Relaxed point defects in BaSiCuLiTe4 (I-4)

Each is one defect in a periodic cell, named by the atoms that it adds and removes. Nearby atoms may have rearranged, and its site needn't be the most stable one. Unless it was free, the lattice is the bulk crystal's, which may come from another functional.

One Te vacancy (Ba6Cu6Li6Si6Te23, charge +2), loosely relaxed in r2SCAN:
47
Lattice="-7.4018 0 9.077 -7.4018 0 -9.077 -3.7009 -11.1027 -4.5385" pbc="T T T"
Te -9.719 -9.59 -10.513
Ba -7.428 -0.066 -9.085
Si -11.041 -11.07 -8.975
Li -11.564 -6.966 -7.743
Te -12.562 -9.668 -7.544
Te -9.473 -5.052 -7.549
Cu -14.763 -11.029 -6.881
Cu -7.394 -3.628 -6.775
Te -6.124 -5.867 -6.018
Te -13.533 -5.798 -6.013
Te -8.693 -1.534 -5.875
Si -14.855 -7.424 -4.614
Ba -11.119 -3.718 -4.559
Ba -11.098 -11.085 -4.516
Ba -3.746 -3.72 -4.539
Si -7.079 -7.034 -4.106
Te -13.326 -8.798 -3.162
Te -5.846 -8.787 -2.975
Te -9.017 -6.101 -2.987
Te -5.744 -1.262 -2.929
Li -14.719 -3.793 -2.575
Cu -3.37 -0.472 -2.607
Cu -3.598 -7.465 -2.164
Cu -11.341 -7.506 -2.114
Li -7.399 -3.661 -2.116
Te -12.417 -5.245 -1.536
Te -2.154 -2.392 -1.49
Te -9.781 -2.092 -1.485
Te -9.869 -9.533 -1.41
Te -4.998 -5.411 -1.292
Ba -14.792 -7.353 -0.147
Si -11.108 -3.676 -0.04
Si -3.63 -3.749 0.031
Ba -7.552 -7.457 0.102
Te -9.549 -4.991 1.427
Te -12.678 -2.374 1.431
Te -5.206 -2.351 1.424
Te -12.777 -9.734 1.49
Cu -7.396 -3.636 2.242
Li -11.118 -0.048 2.186
Li -11.058 -7.406 2.258
Li -3.796 -0.108 2.632
Te -8.8 -9.012 3.067
Te -8.785 -1.572 3.085
Si -7.502 -0.008 4.573
Te -8.987 -6.083 5.919
Te -5.831 -1.294 5.949

One Te vacancy (Ba6Cu6Li6Si6Te23, charge +1, atomic moments summing to 0.5 μB), relaxed in r2SCAN:
47
Lattice="-7.4018 0 9.077 -7.4018 0 -9.077 -3.7009 -11.1027 -4.5385" pbc="T T T"
Te -9.717 -9.539 -10.475
Si -11.034 -11.066 -8.971
Ba -7.446 -0.04 -9.035
Li -11.588 -6.944 -7.802
Te -12.583 -9.666 -7.559
Te -9.486 -5.048 -7.511
Cu -14.77 -11.029 -6.862
Cu -7.315 -3.728 -6.683
Te -6.083 -5.95 -5.972
Te -13.55 -5.783 -6.03
Te -8.649 -1.599 -5.827
Si -14.841 -7.408 -4.598
Ba -11.102 -11.051 -4.514
Si -7.425 -7.504 -4.499
Ba -11.127 -3.738 -4.531
Ba -3.774 -3.743 -4.529
Te -13.255 -8.696 -3.124
Te -8.964 -6.096 -3.087
Te -5.857 -8.786 -2.988
Te -5.741 -1.242 -2.901
Cu -3.359 -0.477 -2.585
Li -14.711 -3.799 -2.509
Li -14.793 -11.089 -2.323
Cu -11.131 -7.362 -2.276
Cu -3.659 -7.444 -2.181
Li -7.445 -3.717 -2.182
Te -12.442 -5.222 -1.473
Te -2.157 -2.402 -1.461
Te -9.774 -2.077 -1.456
Te -9.872 -9.549 -1.441
Te -5.026 -5.384 -1.297
Ba -14.763 -7.319 -0.08
Ba -7.574 -7.448 0.022
Si -11.123 -3.648 -0.012
Si -3.644 -3.754 0.059
Te -9.553 -4.973 1.438
Te -5.198 -2.325 1.447
Te -12.758 -9.748 1.504
Te -12.667 -2.349 1.484
Cu -7.402 -3.606 2.238
Li -11.089 -7.375 2.302
Li -3.673 -0.038 2.537
Te -8.791 -9 3.084
Te -8.806 -1.571 3.103
Si -7.493 -0.008 4.569
Te -8.98 -6.088 5.955
Te -5.846 -1.294 5.976

One Ba vacancy (Ba5Cu6Li6Si6Te24, charge -2), loosely relaxed in r2SCAN:
47
Lattice="-7.4018 0 9.077 -7.4018 0 -9.077 -3.7009 -11.1027 -4.5385" pbc="T T T"
Te -9.787 -9.499 -10.426
Te -9.536 -5.013 -7.641
Te -12.653 -9.779 -7.54
Li -11.06 -7.411 -6.893
Cu -14.858 -11.072 -6.833
Cu -7.348 -11.073 -6.833
Cu -7.398 -3.682 -6.764
Te -8.713 -8.95 -5.954
Te -13.477 -5.859 -6.043
Te -6.062 -5.84 -5.948
Te -8.727 -1.606 -5.879
Si -14.852 -7.429 -4.608
Ba -11.122 -3.741 -4.564
Si -7.346 -7.435 -4.466
Si -7.402 -0.005 -4.492
Te -5.722 -8.804 -3.144
Te -13.244 -8.708 -3.132
Te -8.922 -6.054 -3.043
Te -5.806 -1.324 -3.038
Li -14.987 -11.037 -2.484
Cu -11.112 -7.367 -2.293
Cu -3.683 -7.386 -2.27
Li -7.419 -3.673 -2.301
Li -14.757 -3.522 -2.108
Te -9.756 -9.548 -1.549
Te -5.05 -5.274 -1.451
Te -12.46 -5.246 -1.434
Te -9.809 -2.15 -1.425
Te -2.282 -2.047 -1.381
Si -3.671 -3.666 -0.072
Ba -7.422 -7.494 -0.008
Ba -14.79 -7.398 0.006
Ba -7.414 -0.019 -0.012
Si -11.144 -3.694 0.065
Te -12.65 -9.773 1.365
Te -9.552 -5.089 1.449
Te -5.233 -2.377 1.434
Te -12.733 -2.321 1.427
Li -3.506 -0.058 2.042
Cu -7.426 -3.687 2.207
Li -11.144 -7.568 2.463
Te -8.784 -1.555 3.011
Te -8.845 -9.062 3.183
Si -7.405 0 4.448
Ba -11.088 -3.675 4.55
Te -5.807 -1.319 5.857
Te -8.919 -6.043 5.993

One Si vacancy (Ba6Cu6Li6Si5Te24, charge -4), relaxed in r2SCAN:
47
Lattice="-7.4018 0 9.077 -7.4018 0 -9.077 -3.7009 -11.1027 -4.5385" pbc="T T T"
Te -9.686 -9.604 -10.526
Ba -7.417 -0.02 -8.773
Te -12.669 -9.751 -7.629
Te -9.631 -5.264 -7.644
Li -11.227 -7.569 -6.956
Cu -14.832 -10.807 -6.841
Cu -7.644 -3.688 -6.752
Te -8.628 -9.014 -6.013
Te -13.498 -5.79 -6.037
Te -8.792 -1.563 -5.962
Te -6.09 -5.789 -5.947
Si -14.829 -7.335 -4.56
Ba -11.021 -3.661 -4.647
Si -7.376 -7.423 -4.511
Ba -3.758 -3.596 -4.411
Te -13.186 -8.708 -3.201
Te -8.922 -6.035 -3.059
Te -5.84 -1.38 -3.051
Te -5.815 -8.684 -2.989
Cu -11.092 -7.351 -2.37
Li -14.899 -11.001 -2.288
Li -14.656 -3.642 -2.296
Li -7.272 -3.597 -2.345
Cu -3.428 -7.441 -2.168
Cu -3.711 -0.241 -2.233
Te -9.784 -9.54 -1.529
Te -4.993 -5.373 -1.453
Te -9.888 -2.101 -1.531
Te -12.45 -5.268 -1.443
Te -2.172 -2.255 -1.329
Ba -7.417 -0.015 -0.276
Ba -14.879 -7.516 -0.111
Si -11.103 -11.09 -0.034
Si -3.688 -3.783 0.001
Si -11.113 -3.682 -0.005
Ba -7.369 -7.517 0.124
Te -9.542 -5.05 1.419
Te -5.281 -2.383 1.385
Te -12.674 -9.821 1.472
Te -12.681 -2.443 1.525
Cu -7.44 -3.664 2.198
Li -11.222 -7.34 2.309
Li -3.581 -0.133 2.327
Te -8.76 -1.53 3.037
Te -8.963 -8.831 3.191
Te -5.767 -1.269 5.939
Te -8.831 -5.863 5.977

One Si vacancy (Ba6Cu6Li6Si5Te24, charge -3, atomic moments summing to 0.7 μB), loosely relaxed in r2SCAN:
47
Lattice="-7.4018 0 9.077 -7.4018 0 -9.077 -3.7009 -11.1027 -4.5385" pbc="T T T"
Te -9.806 -9.402 -10.352
Ba -7.49 -0.029 -8.675
Li -10.91 -7.93 -8.193
Te -12.862 -9.785 -7.732
Te -9.63 -5.33 -7.715
Cu -15.026 -10.789 -6.869
Cu -7.578 -3.949 -6.773
Te -13.633 -5.822 -6.067
Te -8.551 -9.054 -6.012
Te -6.014 -5.905 -5.928
Te -8.671 -1.854 -5.783
Ba -11.092 -11.088 -4.813
Ba -11.159 -3.887 -4.699
Si -7.366 -7.466 -4.472
Si -14.814 -7.402 -4.519
Ba -3.645 -3.75 -4.459
Li -7.74 -2.852 -3.381
Te -5.559 -1.142 -3.379
Te -13.132 -8.72 -3.186
Te -8.894 -6.008 -3.086
Te -16.215 -5.967 -2.99
Te -5.822 -8.672 -2.891
Cu -11.054 -7.331 -2.419
Li -14.674 -3.629 -2.284
Cu -3.504 -0.125 -2.27
Cu -3.562 -7.281 -2.153
Te -9.751 -9.535 -1.574
Te -5.059 -5.261 -1.484
Te -12.413 -5.222 -1.504
Te -9.937 -2.014 -1.534
Te -2.187 -2.21 -1.316
Li -6.851 -11.024 -0.742
Si -11.068 -11.094 -0.111
Ba -14.661 -7.486 -0.036
Si -3.696 -3.767 0.005
Si -11.13 -3.632 -0.031
Ba -7.49 -7.36 0.05
Te -9.602 -4.977 1.45
Te -5.271 -2.392 1.405
Te -12.523 -9.81 1.495
Te -12.761 -2.513 1.528
Cu -7.449 -3.632 2.249
Li -11.137 -7.346 2.274
Te -8.806 -1.502 3.015
Li -11.684 -0.377 3.244
Te -9.022 -8.882 3.299
Te -5.719 -1.321 5.791

One interstitial Te atom (Ba6Cu6Li6Si6Te25, charge -2), relaxed in r2SCAN:
49
Lattice="-7.4018 0 9.077 -7.4018 0 -9.077 -3.7009 -11.1027 -4.5385" pbc="T T T"
Te -9.866 -9.785 -10.526
Ba -7.453 -7.644 -9.122
Te -9.434 -5.129 -7.779
Te -12.522 -9.948 -7.726
Cu -14.861 -10.706 -7.071
Cu -7.293 -3.782 -7.042
Te -12.803 -6.507 -6.561
Te -8.634 -9.196 -6.073
Te -5.983 -5.927 -6.081
Te -8.756 -1.826 -6.087
Li -10.38 -7.158 -5.798
Si -7.32 -7.551 -4.682
Si -14.661 -6.916 -4.715
Ba -11.354 -3.852 -4.687
Si -7.406 -0.362 -4.577
Te -8.956 -6.155 -3.329
Te -5.893 -8.973 -3.167
Te -13.294 -8.543 -3.215
Te -5.755 -1.584 -3.113
Te -16.643 -6.534 -2.829
Li -14.91 -10.852 -2.597
Cu -11.061 -7.463 -2.458
Cu -3.579 -0.196 -2.391
Li -7.491 -3.726 -2.29
Cu -3.997 -7.652 -2.119
Li -15.184 -4.296 -1.842
Te -9.737 -9.577 -1.622
Te -9.884 -2.126 -1.638
Te -5.152 -5.31 -1.518
Te -12.373 -5.444 -1.359
Te -2.316 -2.257 -1.423
Si -11.077 -11.051 -0.099
Ba -7.298 -7.596 -0.091
Si -11.005 -3.762 -0.097
Ba -14.672 -0.072 -0.099
Ba -7.493 -0.037 -0.098
Si -3.76 -3.818 -0.033
Te -9.294 -5.006 1.258
Te -12.521 -2.447 1.442
Te -5.289 -2.38 1.383
Te -12.573 -9.78 1.463
Li -11.006 -7.33 2.004
Cu -7.616 -3.261 2.235
Li -3.701 -0.192 2.282
Te -9.004 -1.219 2.968
Te -8.73 -8.702 3.071
Te -7.303 -4.289 4.566
Ba -10.782 -3.904 4.555
Te -5.679 -1.181 5.842

One interstitial Te atom (Ba6Cu6Li6Si6Te25, charge -1, atomic moments summing to 0.6 μB), relaxed in r2SCAN:
49
Lattice="-7.4018 0 9.077 -7.4018 0 -9.077 -3.7009 -11.1027 -4.5385" pbc="T T T"
Te -9.879 -9.655 -10.568
Ba -7.446 -7.598 -9.08
Te -12.676 -10.016 -7.752
Te -9.4 -5.042 -7.764
Cu -14.949 -10.932 -7.01
Cu -7.25 -3.737 -7.02
Te -12.537 -6.536 -6.73
Te -6.007 -5.915 -6.062
Te -8.741 -1.807 -6.088
Te -8.627 -9.192 -6.047
Li -10.181 -7.052 -5.759
Si -14.288 -7.137 -5.049
Si -7.336 -7.534 -4.653
Ba -11.368 -3.829 -4.657
Si -7.437 -0.249 -4.633
Te -8.967 -6.136 -3.292
Te -5.896 -8.952 -3.155
Te -13.252 -8.584 -3.232
Te -5.741 -1.451 -3.199
Li -14.915 -10.894 -2.598
Te -16.72 -6.344 -2.588
Li -7.517 -3.615 -2.512
Cu -11.045 -7.483 -2.415
Cu -3.539 -0.131 -2.396
Cu -4.08 -7.537 -2.059
Li -15.084 -4.185 -1.779
Te -9.735 -9.625 -1.593
Te -9.881 -2.147 -1.624
Te -5.263 -5.219 -1.532
Te -12.382 -5.437 -1.367
Te -2.354 -2.221 -1.439
Si -11.099 -11.084 -0.079
Ba -7.349 -7.587 -0.105
Si -11.016 -3.774 -0.089
Ba -14.711 -0.082 -0.073
Ba -7.492 -0.049 -0.119
Si -3.773 -3.798 -0.04
Te -9.359 -5.052 1.289
Te -12.515 -2.422 1.431
Te -5.337 -2.42 1.413
Te -12.543 -9.743 1.469
Li -11.001 -7.319 2.076
Li -3.719 -0.203 2.219
Cu -7.639 -3.371 2.297
Te -8.985 -1.286 2.99
Te -8.667 -8.729 3.066
Te -7.367 -4.684 4.535
Ba -10.866 -3.905 4.577
Te -5.827 -1.309 5.904

One interstitial Ba atom (Ba7Cu6Li6Si6Te24, charge +2), relaxed in r2SCAN:
49
Lattice="-7.4018 0 9.077 -7.4018 0 -9.077 -3.7009 -11.1027 -4.5385" pbc="T T T"
Te -9.827 -9.518 -10.63
Ba -11.152 -7.409 -8.291
Te -9.268 -4.772 -7.84
Te -13.013 -10.052 -7.741
Cu -7.49 -11.016 -6.976
Cu -7.171 -3.523 -6.867
Te -8.741 -1.577 -6.151
Te -8.867 -8.925 -6.06
Te -6.12 -5.813 -6.097
Te -13.427 -5.918 -6.026
Li -11.149 -7.417 -4.67
Si -7.475 -7.357 -4.65
Si -14.811 -7.498 -4.615
Ba -11.145 -3.576 -4.625
Si -7.513 -0.019 -4.648
Te -13.17 -8.798 -3.187
Te -5.91 -8.72 -3.225
Te -9.086 -6.073 -3.192
Te -5.87 -1.299 -3.237
Cu -3.755 -7.371 -2.62
Li -7.447 -3.666 -2.489
Li -14.958 -3.75 -2.199
Cu -11.358 -0.265 -2.232
Cu -11.133 -7.454 -2.034
Te -5.107 -5.283 -1.551
Te -2.49 -2.074 -1.632
Te -9.832 -9.674 -1.525
Te -12.418 -5.248 -1.51
Te -9.769 -2.249 -1.517
Ba -7.676 -7.464 -0.115
Ba -14.636 -7.419 -0.114
Si -3.706 -3.658 -0.136
Ba -7.429 -0.181 -0.098
Ba -0.067 -0.076 -0.079
Si -11.063 -3.758 -0.007
Te -12.671 -9.765 1.438
Te -5.289 -2.432 1.388
Te -12.532 -2.266 1.373
Te -9.567 -5.11 1.496
Li -3.706 -0.054 2.108
Cu -7.423 -3.749 2.191
Li -11.034 -0.036 2.267
Li -11.13 -7.446 2.41
Te -8.754 -9.061 3.031
Te -8.773 -1.619 3.029
Ba -11.141 -3.711 4.466
Si -7.485 -0.078 4.514
Te -8.943 -6.112 5.903
Te -6.015 -1.492 5.986

One interstitial Cu atom (Ba6Cu7Li6Si6Te24, charge +1), relaxed in r2SCAN:
49
Lattice="-7.4018 0 9.077 -7.4018 0 -9.077 -3.7009 -11.1027 -4.5385" pbc="T T T"
Te -9.781 -9.532 -10.538
Cu -12.003 -8.142 -9.673
Te -12.64 -9.674 -7.705
Te -9.482 -5.052 -7.568
Cu -14.825 -11.028 -6.85
Li -11.048 -7.372 -6.795
Cu -7.372 -3.673 -6.795
Te -13.47 -5.901 -6.059
Te -6.07 -5.845 -5.961
Te -8.783 -1.589 -5.978
Te -8.737 -8.999 -5.945
Si -14.793 -7.428 -4.572
Ba -11.165 -3.741 -4.553
Si -7.407 -0.052 -4.561
Si -7.429 -7.392 -4.511
Ba -3.758 -3.722 -4.527
Te -13.238 -8.742 -3.093
Te -5.836 -8.738 -3.069
Te -8.99 -6.062 -3.057
Te -5.877 -1.362 -3.037
Cu -3.525 -7.26 -2.512
Cu -11.143 -7.375 -2.264
Li -7.487 -3.722 -2.254
Li -14.769 -3.642 -2.277
Cu -3.723 -0.044 -2.239
Te -9.829 -9.575 -1.49
Te -2.422 -2.239 -1.475
Te -9.784 -2.079 -1.486
Te -12.471 -5.232 -1.445
Te -5.031 -5.479 -1.295
Ba -14.785 -7.404 -0.007
Si -11.149 -3.63 -0.022
Ba -0.09 -0.08 -0.02
Ba -7.406 -0.031 0.026
Ba -7.727 -7.394 0.066
Si -3.689 -3.79 0.055
Te -5.263 -2.413 1.449
Te -12.693 -9.811 1.472
Te -9.621 -4.955 1.482
Te -12.683 -2.304 1.463
Cu -7.396 -3.74 2.23
Li -10.989 -0.06 2.178
Li -3.744 -0.02 2.25
Li -11.172 -7.43 2.35
Te -8.808 -8.986 3.138
Te -8.748 -1.628 3.106
Si -7.44 -0.027 4.532
Te -8.855 -5.987 5.951
Te -5.838 -1.321 5.977

Te in place of one Li atom (Ba6Cu6Li5Si6Te25, charge +1), loosely relaxed in r2SCAN:
48
Lattice="-7.4018 0 9.077 -7.4018 0 -9.077 -3.7009 -11.1027 -4.5385" pbc="T T T"
Te -9.806 -9.537 -10.574
Ba -7.523 -7.378 -9.086
Te -12.743 -9.954 -7.581
Te -9.482 -4.836 -7.43
Te -11.098 -7.385 -6.789
Cu -7.189 -3.539 -6.617
Te -13.657 -5.771 -6.085
Te -8.565 -9.06 -6.034
Te -6.05 -5.818 -6.016
Te -8.77 -1.604 -5.87
Si -14.815 -7.459 -4.567
Ba -11.113 -11.055 -4.52
Si -7.397 -7.367 -4.546
Si -7.361 -0.001 -4.529
Ba -11.179 -3.784 -4.446
Te -13.236 -8.687 -3.059
Te -5.831 -8.748 -3.136
Te -8.92 -6.047 -3.055
Te -5.772 -1.307 -3.061
Cu -3.512 -0.17 -2.428
Li -14.802 -10.996 -2.306
Cu -3.715 -7.386 -2.311
Li -14.81 -3.779 -2.305
Li -7.362 -3.683 -2.303
Cu -11.08 -7.359 -2.248
Cu -11.271 -0.182 -2.129
Te -9.743 -9.532 -1.454
Te -5.018 -5.274 -1.457
Te -12.487 -5.294 -1.375
Te -2.289 -2.255 -1.418
Te -9.749 -2.179 -1.425
Si -11.107 -11.089 -0.029
Ba -7.352 -7.436 -0.032
Si -11.115 -3.715 0.02
Si -3.737 -3.716 0.035
Ba -0.029 -0.038 -0.012
Te -12.646 -9.741 1.435
Te -9.541 -5.058 1.447
Te -5.285 -2.36 1.488
Te -12.561 -2.262 1.474
Cu -7.575 -3.488 2.087
Li -11.088 -7.416 2.269
Li -3.713 -0.019 2.279
Te -8.735 -9.034 3.052
Te -8.839 -1.455 3.066
Ba -11.086 -3.697 4.513
Te -8.964 -6.088 5.942
Te -5.94 -1.424 5.968

Te in place of one Li atom (Ba6Cu6Li5Si6Te25, charge -1), loosely relaxed in r2SCAN:
48
Lattice="-7.4018 0 9.077 -7.4018 0 -9.077 -3.7009 -11.1027 -4.5385" pbc="T T T"
Te -9.622 -9.905 -10.774
Ba -7.729 -7.559 -8.977
Te -11.166 -7.464 -8.001
Te -12.731 -10.07 -7.862
Te -9.653 -4.899 -7.634
Cu -7.224 -3.776 -6.785
Te -6.005 -5.904 -5.97
Te -8.711 -1.805 -6.025
Te -8.463 -9.169 -5.678
Te -13.793 -5.543 -5.627
Si -7.292 -0.192 -4.7
Ba -11.154 -10.986 -4.554
Ba -11.12 -3.807 -4.458
Si -14.996 -7.354 -4.384
Si -7.239 -7.44 -4.366
Te -13.321 -8.688 -3.048
Te -8.853 -6.059 -3.011
Te -5.741 -1.23 -3.044
Te -5.627 -8.692 -2.885
Li -14.798 -3.97 -2.597
Li -7.47 -3.463 -2.421
Li -7.383 -10.984 -2.31
Cu -11.079 -7.373 -2.297
Cu -11.277 -0.074 -2.222
Cu -3.428 -0.017 -2.167
Te -5.256 -4.901 -1.574
Cu -3.832 -7.344 -1.489
Te -2.26 -2.204 -1.522
Te -9.807 -2.128 -1.467
Te -9.691 -9.43 -1.414
Te -12.514 -5.378 -1.411
Si -11.127 -3.774 -0.067
Si -3.819 -3.543 -0.055
Si -11.076 -11.007 -0.043
Ba -7.174 -7.263 0.114
Te -12.584 -9.657 1.426
Te -9.524 -5.013 1.409
Te -12.612 -2.371 1.36
Te -5.299 -2.263 1.533
Li -11.045 -0.07 1.999
Li -11.048 -7.361 2.133
Cu -7.584 -3.517 2.366
Te -8.723 -8.94 3.063
Te -8.816 -1.385 3.053
Ba -11.113 -3.643 4.474
Te -5.924 -1.383 5.929
Te -9.237 -6.171 6.201
Ba -7.44 -0.025 8.975

Te in place of one Li atom (Ba6Cu6Li5Si6Te25, charge -3), loosely relaxed in r2SCAN:
48
Lattice="-7.4018 0 9.077 -7.4018 0 -9.077 -3.7009 -11.1027 -4.5385" pbc="T T T"
Te -9.604 -9.916 -10.759
Ba -7.779 -7.519 -8.995
Te -11.104 -7.415 -8.275
Te -12.869 -10.058 -7.627
Te -9.463 -4.773 -7.569
Cu -7.142 -3.593 -6.816
Te -6.051 -5.856 -6.015
Te -8.7 -1.737 -6
Te -8.534 -9.138 -5.707
Te -13.66 -5.673 -5.738
Ba -11.173 -11.017 -4.567
Ba -3.772 -3.623 -4.575
Si -7.388 -0.052 -4.591
Si -14.972 -7.391 -4.458
Ba -11.111 -3.759 -4.499
Si -7.273 -7.422 -4.407
Te -13.322 -8.717 -3.052
Te -5.637 -8.695 -2.953
Te -8.872 -6.053 -3.005
Te -5.792 -1.193 -3.001
Li -7.486 -3.422 -2.469
Li -14.871 -3.924 -2.395
Li -7.345 -11.034 -2.293
Cu -11.088 -7.373 -2.284
Cu -11.332 -0.217 -2.332
Cu -3.499 -0.017 -2.167
Cu -3.781 -7.301 -1.703
Te -5.288 -4.854 -1.587
Te -9.821 -2.178 -1.488
Te -2.279 -2.198 -1.541
Te -9.687 -9.462 -1.412
Te -12.549 -5.377 -1.4
Si -11.099 -11.031 -0.036
Si -11.095 -3.835 -0.017
Si -3.76 -3.588 -0.016
Ba -7.094 -7.299 0.111
Te -12.63 -9.668 1.41
Te -12.507 -2.316 1.403
Te -9.517 -5.097 1.505
Te -5.271 -2.255 1.529
Li -10.996 -0.049 2.098
Li -11.072 -7.391 2.209
Cu -7.503 -3.601 2.415
Te -8.766 -8.994 3.043
Te -8.793 -1.451 3.053
Te -6.014 -1.47 5.959
Te -9.19 -6.12 6.099
Ba -7.429 -0.073 9.036

Te in place of one Li atom (Ba6Cu6Li5Si6Te25, charge -2, atomic moments summing to 0.5 μB), loosely relaxed in r2SCAN:
48
Lattice="-7.4018 0 9.077 -7.4018 0 -9.077 -3.7009 -11.1027 -4.5385" pbc="T T T"
Te -9.607 -9.913 -10.751
Ba -7.756 -7.539 -8.976
Te -11.139 -7.426 -8.109
Te -12.8 -10.087 -7.761
Te -9.568 -4.828 -7.578
Cu -7.162 -3.71 -6.774
Te -6.016 -5.902 -5.994
Te -8.693 -1.791 -6.019
Te -8.47 -9.173 -5.684
Te -13.761 -5.568 -5.635
Ba -11.167 -11.002 -4.561
Si -7.329 -0.143 -4.647
Ba -11.098 -3.77 -4.48
Si -14.998 -7.377 -4.411
Si -7.243 -7.442 -4.375
Te -13.322 -8.699 -3.053
Te -8.853 -6.055 -3.01
Te -5.756 -1.213 -3.01
Te -5.621 -8.703 -2.898
Li -14.791 -3.998 -2.673
Li -7.48 -3.436 -2.455
Li -7.379 -10.998 -2.308
Cu -11.08 -7.363 -2.288
Cu -11.316 -0.142 -2.272
Cu -3.421 -0.036 -2.144
Cu -3.875 -7.258 -1.563
Te -5.281 -4.869 -1.571
Te -2.238 -2.225 -1.533
Te -9.819 -2.149 -1.477
Te -9.691 -9.438 -1.415
Te -12.532 -5.378 -1.41
Si -11.093 -11.012 -0.048
Si -11.115 -3.803 -0.047
Si -3.784 -3.556 -0.031
Ba -7.134 -7.279 0.136
Te -12.599 -9.657 1.42
Te -9.525 -5.052 1.448
Te -12.56 -2.349 1.381
Te -5.291 -2.256 1.531
Li -11.033 -0.056 2.016
Li -11.048 -7.378 2.153
Cu -7.568 -3.538 2.388
Te -8.746 -8.966 3.047
Te -8.823 -1.405 3.051
Ba -11.145 -3.627 4.484
Te -5.982 -1.423 5.937
Te -9.241 -6.166 6.157
Ba -7.433 -0.042 9.009

Te in place of one Ba atom (Ba5Cu6Li6Si6Te25, charge +2), loosely relaxed in r2SCAN:
48
Lattice="-7.4018 0 9.077 -7.4018 0 -9.077 -3.7009 -11.1027 -4.5385" pbc="T T T"
Te -9.787 -9.504 -10.472
Te -12.651 -9.7 -7.637
Te -9.534 -5.098 -7.615
Cu -14.699 -11.063 -6.83
Li -11.13 -7.4 -6.85
Cu -7.437 -3.723 -6.82
Te -5.996 -5.785 -6.056
Te -8.747 -8.963 -6.015
Te -13.651 -5.878 -6.002
Te -8.756 -1.61 -5.933
Si -7.273 -7.45 -4.638
Ba -11.078 -3.825 -4.55
Si -7.422 -0.004 -4.551
Ba -3.676 -3.69 -4.461
Si -14.835 -7.434 -4.4
Te -5.512 -8.834 -3.393
Te -8.814 -6.183 -3.074
Te -5.873 -1.371 -3.076
Te -13.198 -8.761 -3.034
Te -16.368 -6.055 -2.969
Li -14.992 -11.058 -2.454
Li -7.424 -3.721 -2.373
Cu -11.017 -7.43 -2.323
Cu -3.738 -7.359 -2.232
Li -14.782 -3.715 -2.169
Cu -3.812 -0.026 -2.238
Te -12.419 -5.33 -1.562
Te -9.714 -9.568 -1.454
Te -9.756 -2.148 -1.523
Te -5.058 -5.244 -1.445
Te -2.406 -1.985 -1.259
Si -11.228 -3.644 -0.136
Ba -14.762 -7.447 0.028
Ba -7.392 -0.023 -0.009
Ba -7.497 -7.336 0.067
Si -3.734 -3.723 0.104
Te -13.007 -2.247 1.119
Te -9.705 -4.896 1.47
Te -5.327 -2.433 1.549
Te -12.624 -9.873 1.591
Li -3.549 -0.048 2.128
Cu -7.525 -3.671 2.276
Li -11.092 -7.383 2.4
Te -8.805 -1.532 3.106
Te -8.747 -9.137 3.257
Si -7.397 -0.005 4.519
Te -5.796 -1.275 6.024
Te -7.355 -0.052 8.555

Te in place of one Ba atom (Ba5Cu6Li6Si6Te25, charge -2), loosely relaxed in r2SCAN:
48
Lattice="-7.4018 0 9.077 -7.4018 0 -9.077 -3.7009 -11.1027 -4.5385" pbc="T T T"
Te -9.881 -9.321 -10.484
Si -11.12 -10.974 -9.062
Te -9.81 -5.182 -7.73
Te -12.557 -9.63 -7.467
Cu -7.395 -10.935 -6.933
Cu -8.111 -3.451 -6.845
Cu -14.701 -10.983 -6.746
Li -11.17 -7.375 -6.666
Te -6.345 -5.344 -6.088
Te -8.741 -8.836 -6.006
Te -13.544 -5.856 -5.98
Te -9.085 -1.324 -5.681
Si -7.352 -7.191 -4.673
Ba -11.141 -3.806 -4.577
Si -14.856 -7.394 -4.479
Li -15.462 -10.41 -3.351
Te -5.65 -8.596 -3.425
Te -5.754 -1.238 -3.2
Te -13.179 -8.647 -3.063
Te -8.912 -6.038 -3.053
Te -16.25 -5.978 -2.927
Li -7.379 -3.598 -2.745
Li -7.284 -10.891 -2.586
Cu -11.091 -7.262 -2.257
Cu -3.757 -7.163 -2.309
Li -14.514 -3.386 -2.187
Te -9.643 -2.119 -1.658
Te -9.769 -9.458 -1.556
Te -5.227 -5.147 -1.549
Te -2.48 -2.079 -1.516
Te -12.367 -5.149 -1.38
Si -3.817 -3.676 -0.083
Si -11.034 -11.056 -0.044
Ba -7.399 -7.491 -0.021
Si -10.857 -3.614 -0.048
Ba -7.398 -0.029 -0.002
Ba -14.691 -7.363 0.069
Te -14.615 -2.08 0.213
Te -9.34 -4.972 1.388
Te -12.567 -9.758 1.485
Te -5.184 -2.266 1.475
Te -12.086 -2.051 1.545
Cu -7.3 -3.577 2.265
Te -8.665 -1.547 3.107
Te -8.8 -9.092 3.291
Li -11.383 -10.346 4.022
Ba -10.989 -3.792 4.5
Te -5.595 -1.213 5.753

Te in place of one Ba atom (Ba5Cu6Li6Si6Te25, charge -4), loosely relaxed in r2SCAN:
48
Lattice="-7.4018 0 9.077 -7.4018 0 -9.077 -3.7009 -11.1027 -4.5385" pbc="T T T"
Te -9.809 -9.382 -10.235
Te -9.534 -5.018 -7.659
Te -12.612 -9.788 -7.491
Cu -14.851 -10.992 -6.859
Li -11.049 -7.406 -6.927
Cu -7.38 -3.685 -6.686
Te -13.42 -5.772 -6.106
Te -8.796 -8.924 -5.927
Te -6.117 -5.827 -5.924
Te -8.721 -1.712 -5.703
Si -14.806 -7.337 -4.685
Ba -11.19 -3.732 -4.546
Si -7.466 -7.359 -4.447
Si -7.38 -0.032 -4.434
Li -16.072 -10.625 -3.498
Te -5.849 -8.807 -3.196
Te -13.25 -8.656 -3.227
Te -16.354 -6.149 -3.085
Te -9.037 -5.991 -3.005
Te -5.81 -1.39 -3
Cu -3.773 -7.471 -2.334
Cu -11.298 -7.208 -2.271
Li -7.504 -3.672 -2.196
Cu -3.745 -0.012 -2.225
Te -9.971 -9.384 -1.544
Te -5.121 -5.365 -1.481
Te -2.404 -2.223 -1.539
Te -12.544 -5.082 -1.399
Te -9.847 -2.07 -1.415
Li -14.231 -2.451 -1.099
Si -11.175 -11.055 -0.108
Ba -7.392 -7.624 -0.1
Si -3.736 -3.761 -0.105
Ba -14.731 -7.326 -0.009
Si -11.026 -3.725 0.107
Te -14.693 -0.158 0.083
Ba -7.406 -0.037 0.058
Li -2.331 -0.63 0.902
Te -12.833 -9.827 1.315
Te -9.265 -5.03 1.311
Te -5.11 -2.291 1.409
Te -12.515 -2.514 1.685
Cu -7.295 -3.506 2.122
Te -8.736 -8.876 2.967
Te -8.764 -1.572 3.024
Li -11.514 -8.92 3.631
Ba -11 -3.807 4.543
Te -5.681 -1.194 5.656
